Relaxed crystal structures

TlYbS2 (R-3m), relaxed in r2SCAN:
{"group": "R-3m", "cell": {"a": 4.004, "c": 21.864}, "sites": [["Tl", "3a", 0, 0, 0], ["Yb", "3b", 0, 0, 0.5], ["S", "6c", 0, 0, 0.2325]]}

HfTiS2 (P-6m2), relaxed in r2SCAN:
{"group": "P-6m2", "cell": {"a": 3.341, "c": 6.641}, "sites": [["Ti", "1a", 0, 0, 0], ["Hf", "1b", 0, 0, 0.5], ["S", "2h", "1/3", "2/3", 0.2387]]}

MgZrS2 (P63/mmc), relaxed in PBE:
{"group": "P6_3/mmc", "cell": {"a": 3.58, "c": 12.864}, "sites": [["Mg", "2a", 0, 0, 0], ["Zr", "2b", 0, 0, 0.25], ["S", "4f", "1/3", "2/3", 0.1209]]}

ScNbS2 (P63/mmc), relaxed in r2SCAN:
{"group": "P6_3/mmc", "cell": {"a": 3.346, "c": 13.575}, "sites": [["Sc", "2a", 0, 0, 0], ["Nb", "2b", 0, 0, 0.25], ["S", "4f", "1/3", "2/3", 0.1277]]}

ScZrS2 (P63/mmc), no spin, relaxed in r2SCAN:
{"group": "P6_3/mmc", "cell": {"a": 3.495, "c": 13.524}, "sites": [["Sc", "2a", 0, 0, 0], ["Zr", "2b", 0, 0, 0.25], ["S", "4f", "1/3", "2/3", 0.1227]]}

MnZrS2 (P63/mmc), relaxed in r2SCAN:
{"group": "P6_3/mmc", "cell": {"a": 3.556, "c": 12.711}, "sites": [["Mn", "2a", 0, 0, 0], ["Zr", "2b", 0, 0, 0.25], ["S", "4f", "1/3", "2/3", 0.1198]]}

MnHfS2 (P63/mmc), relaxed in r2SCAN:
{"group": "P6_3/mmc", "cell": {"a": 3.511, "c": 12.706}, "sites": [["Mn", "2a", 0, 0, 0], ["Hf", "2b", 0, 0, 0.25], ["S", "4f", "1/3", "2/3", 0.1217]]}

MgZrS2 (P3m1), relaxed in r2SCAN:
{"group": "P3m1", "cell": {"a": 3.553, "c": 19.344}, "sites": [["S", "1a", 0, 0, 0], ["Zr", "1b", "1/3", "2/3", 0.0879], ["S", "1a", 0, 0, 0.175], ["Zr", "1b", "1/3", "2/3", 0.263], ["S", "1a", 0, 0, 0.3508], ["Zr", "1b", "1/3", "2/3", 0.4385], ["S", "1a", 0, 0, 0.5253], ["Mg", "1b", "1/3", "2/3", 0.6061], ["S", "1c", "2/3", "1/3", 0.6841], ["Mg", "1a", 0, 0, 0.7635], ["S", "1b", "1/3", "2/3", 0.8422], ["Mg", "1c", "2/3", "1/3", 0.9213]]}

ZrVS2 (P63/mmc), relaxed in r2SCAN:
{"group": "P6_3/mmc", "cell": {"a": 3.476, "c": 12.8}, "sites": [["V", "2a", 0, 0, 0], ["Zr", "2b", 0, 0, 0.25], ["S", "4f", "1/3", "2/3", 0.1161]]}

CuScS2 (P3m1), relaxed in PBE:
{"group": "P3m1", "cell": {"a": 3.754, "c": 6.017}, "sites": [["Sc", "1a", 0, 0, 0], ["S", "1b", "1/3", "2/3", 0.2585], ["S", "1c", "2/3", "1/3", 0.7764], ["Cu", "1c", "2/3", "1/3", 0.3975]]}
